Relaxed structures: LaInOSe2

Films of LaInOSe2 were cut with (100) or (101) faces. Each has the bulk's composition, and bare surfaces. Indices refer to the conventional cell of the ordered crystal (P4/nmm). The in-plane lattice was held at the bulk's, and all atoms relaxed.

LaInOSe2 (P4/nmm), relaxed in HSE06 (VASP):
{"group": "P4/nmm", "origin": 2, "cell": {"a": 4.124, "c": 13.488}, "sites": [["In", "2c", 0.25, 0.25, 0.3914], ["La", "2c", 0.25, 0.25, 0.9105], ["O", "2a", 0.25, 0.75, 0], ["Se", "2c", 0.25, 0.25, 0.2061], ["Se", "2c", 0.25, 0.25, 0.5857]]}

The (100) surface of LaInOSe2 (P4/nmm), 8.2 Å film, relaxed in HSE06 (VASP):
20
Lattice="4.1245 0 0 0 13.503 0 0 0 19.1343" pbc="T T F"
Se 0 7.289 5.796
Se 0 2.622 6.451
O 2.062 13.154 6.595
La 0 12.177 6.722
In 0 4.962 7.214
In 2.062 7.967 7.332
Se 2.062 10.325 8.224
La 2.062 1.168 8.337
O 0 13.399 8.57
Se 2.062 5.704 8.687
Se 0 7.799 10.448
O 2.062 0.104 10.564
La 0 12.335 10.797
Se 0 3.178 10.91
In 0 5.536 11.802
In 2.062 8.541 11.92
La 2.062 1.326 12.412
O 0 0.349 12.539
Se 2.062 10.881 12.684
Se 2.062 6.214 13.338

The (100) surface of LaInOSe2 (P4/nmm), 8.2 Å film, relaxed in PBEsol (VASP):
20
Lattice="4.0892 0 0 0 13.3785 0 0 0 19.1343" pbc="T T F"
Se 0 7.339 5.98
Se 0 2.605 6.436
O 2.045 13.082 6.621
La 0 12.11 6.757
In 0 4.928 7.256
In 2.045 7.963 7.57
La 2.045 1.227 8.39
Se 2.045 10.366 8.408
O 0 13.329 8.587
Se 2.045 5.609 8.796
Se 0 7.769 10.338
O 2.045 0.05 10.548
Se 0 3.012 10.726
La 0 12.152 10.745
In 0 5.416 11.564
In 2.045 8.451 11.879
La 2.045 1.269 12.377
O 0 0.296 12.513
Se 2.045 10.773 12.698
Se 2.045 6.039 13.155

The (100) surface of LaInOSe2 (P4/nmm), 8.2 Å film, relaxed in r2SCAN (VASP):
20
Lattice="4.1316 0 0 0 13.4964 0 0 0 19.1343" pbc="T T F"
Se 0 7.395 5.885
Se 0 2.646 6.426
O 2.066 13.211 6.597
La 0 12.242 6.71
In 0 4.991 7.187
In 2.066 8.023 7.46
Se 2.066 10.415 8.307
La 2.066 1.23 8.377
O 0 13.444 8.574
Se 2.066 5.678 8.702
Se 0 7.819 10.432
O 2.066 0.053 10.561
Se 0 3.082 10.827
La 0 12.267 10.757
In 0 5.473 11.674
In 2.066 8.506 11.948
La 2.066 1.255 12.424
O 0 0.285 12.538
Se 2.066 10.85 12.708
Se 2.066 6.101 13.25

The (101) surface of LaInOSe2 (P4/nmm), 7.8 Å film, relaxed in HSE06 (VASP):
20
Lattice="14.1189 0 0 0 4.1245 0 0 0 19.5747" pbc="T T F"
Se 4.985 0 5.986
La 11.73 2.062 6.73
O 12.657 0 6.907
In 3.956 2.062 7.359
Se 9.514 0 7.6
In 6.991 0 7.77
Se 1.523 2.062 7.914
O 12.346 2.062 8.85
La 13.574 0 9.079
Se 6.058 2.062 9.065
Se 3.837 0 10.51
La 10.44 2.062 10.496
O 11.668 0 10.724
Se 8.372 0 11.66
In 2.904 2.062 11.805
Se 0.381 2.062 11.974
In 5.94 0 12.216
O 11.357 2.062 12.668
La 12.284 0 12.844
Se 4.91 2.062 13.588

The (101) surface of LaInOSe2 (P4/nmm), 7.8 Å film, relaxed in PBEsol (VASP):
20
Lattice="13.9895 0 0 0 4.0892 0 0 0 19.5747" pbc="T T F"
Se 5.013 0 6.079
La 11.696 2.045 6.744
O 12.613 0 6.94
In 3.966 2.045 7.466
Se 9.521 0 7.693
In 6.993 0 7.888
Se 1.51 2.045 7.959
O 12.258 2.045 8.869
La 13.479 0 9.15
Se 6.049 2.045 9.21
Se 3.756 0 10.364
La 10.315 2.045 10.425
O 11.537 0 10.705
Se 8.295 0 11.616
In 2.812 2.045 11.687
Se 0.283 2.045 11.882
In 5.839 0 12.108
O 11.181 2.045 12.635
La 12.098 0 12.831
Se 4.791 2.045 13.495

The (101) surface of LaInOSe2 (P4/nmm), 7.8 Å film, relaxed in r2SCAN (VASP):
20
Lattice="14.1147 0 0 0 4.1316 0 0 0 19.5747" pbc="T T F"
Se 5.004 0 6.004
La 11.795 2.066 6.72
O 12.709 0 6.919
In 3.972 2.066 7.39
Se 9.552 0 7.62
In 7.019 0 7.785
Se 1.521 2.066 7.888
O 12.366 2.066 8.86
La 13.597 0 9.122
Se 6.096 2.066 9.098
Se 3.796 0 10.476
La 10.41 2.066 10.453
O 11.641 0 10.715
Se 8.371 0 11.687
In 2.873 2.066 11.789
Se 0.341 2.066 11.955
In 5.92 0 12.185
O 11.298 2.066 12.656
La 12.212 0 12.854
Se 4.888 2.066 13.57
